Relaxed structures from a DFT study of the CsCl-type NiAl(110) / Si-terminated fluorite NiSi2(111) junction

They can include metastable forms and reference structures, such as a clean host or a free molecule. Learned potentials proposed many of the starting structures, and made any amorphous part.

One of the parted halves (44 Ni and 88 Si atoms), relaxed in r2SCAN with the first 66 atoms held:
132
Lattice="9.9984 0 0 -0.3599 13.8713 0 0 0 35" pbc="T T F"
Si 2.039 0.082 22.768
Si 5.642 1.343 22.768
Si 9.245 2.604 22.768
Si 2.85 3.865 22.768
Si 6.453 5.127 22.768
Si 0.058 6.388 22.768
Si 3.661 7.649 22.768
Si 7.264 8.91 22.768
Si 0.869 10.171 22.768
Si 4.472 11.432 22.768
Si 8.075 12.693 22.768
Ni 9.883 0.494 23.542
Ni 3.488 1.755 23.542
Ni 7.091 3.016 23.542
Ni 0.696 4.277 23.542
Ni 4.299 5.538 23.542
Ni 7.902 6.8 23.542
Ni 1.507 8.061 23.542
Ni 5.11 9.322 23.542
Ni 8.713 10.583 23.542
Ni 2.317 11.844 23.542
Ni 5.92 13.105 23.542
Si 7.729 0.906 24.316
Si 1.334 2.167 24.316
Si 4.937 3.428 24.316
Si 8.54 4.689 24.316
Si 2.144 5.95 24.316
Si 5.747 7.211 24.316
Si 9.351 8.472 24.316
Si 2.955 9.734 24.316
Si 6.558 10.995 24.316
Si 0.163 12.256 24.316
Si 3.766 13.517 24.316
Si 9.854 0.484 25.872
Si 3.458 1.745 25.872
Si 7.061 3.006 25.872
Si 0.666 4.267 25.872
Si 4.269 5.528 25.872
Si 7.872 6.789 25.872
Si 1.477 8.05 25.872
Si 5.08 9.311 25.872
Si 8.683 10.572 25.872
Si 2.288 11.833 25.872
Si 5.891 13.094 25.872
Ni 7.699 0.895 26.646
Ni 1.304 2.156 26.646
Ni 4.907 3.418 26.646
Ni 8.51 4.679 26.646
Ni 2.115 5.94 26.646
Ni 5.718 7.201 26.646
Ni 9.321 8.462 26.646
Ni 2.925 9.723 26.646
Ni 6.529 10.984 26.646
Ni 0.133 12.245 26.646
Ni 3.736 13.506 26.646
Si 1.942 0.046 27.42
Si 5.545 1.307 27.42
Si 9.148 2.568 27.42
Si 2.753 3.829 27.42
Si 6.356 5.09 27.42
Si -0.04 6.352 27.42
Si 3.563 7.613 27.42
Si 7.166 8.874 27.42
Si 0.771 10.135 27.42
Si 4.374 11.396 27.42
Si 7.977 12.657 27.42
Si 9.976 0.52 16.667
Si 3.581 1.782 16.665
Si 7.184 3.042 16.666
Si 0.788 4.304 16.666
Si 4.392 5.565 16.666
Si 7.995 6.826 16.666
Si 1.6 8.087 16.666
Si 5.203 9.348 16.666
Si 8.806 10.609 16.667
Si 2.41 11.869 16.666
Si 6.013 13.131 16.667
Ni 7.832 0.934 17.373
Ni 1.437 2.195 17.372
Ni 5.04 3.456 17.372
Ni 8.643 4.717 17.373
Ni 2.248 5.978 17.373
Ni 5.851 7.24 17.373
Ni 9.454 8.501 17.373
Ni 3.059 9.761 17.373
Ni 6.662 11.023 17.373
Ni 0.266 12.283 17.373
Ni 3.869 13.545 17.372
Si 2.078 0.086 18.073
Si 5.68 1.347 18.072
Si 9.283 2.608 18.072
Si 2.888 3.869 18.072
Si 6.491 5.13 18.072
Si 0.096 6.391 18.072
Si 3.699 7.652 18.073
Si 7.302 8.913 18.072
Si 0.907 10.174 18.072
Si 4.51 11.436 18.072
Si 8.113 12.696 18.073
Si 7.815 0.932 19.657
Si 1.419 2.194 19.656
Si 5.023 3.454 19.656
Si 8.626 4.716 19.657
Si 2.23 5.976 19.657
Si 5.833 7.238 19.657
Si 9.437 8.499 19.657
Si 3.041 9.76 19.657
Si 6.644 11.022 19.657
Si 0.249 12.282 19.657
Si 3.852 13.543 19.656
Ni 2.06 0.086 20.437
Ni 5.663 1.347 20.437
Ni 9.266 2.608 20.436
Ni 2.871 3.868 20.436
Ni 6.474 5.13 20.436
Ni 0.079 6.391 20.436
Ni 3.682 7.652 20.437
Ni 7.285 8.913 20.437
Ni 0.89 10.174 20.437
Ni 4.493 11.436 20.437
Ni 8.096 12.696 20.437
Si 9.905 0.499 21.214
Si 3.509 1.76 21.214
Si 7.112 3.021 21.214
Si 0.717 4.282 21.214
Si 4.32 5.542 21.214
Si 7.923 6.804 21.214
Si 1.528 8.065 21.214
Si 5.131 9.327 21.214
Si 8.734 10.587 21.214
Si 2.339 11.848 21.214
Si 5.942 13.109 21.214
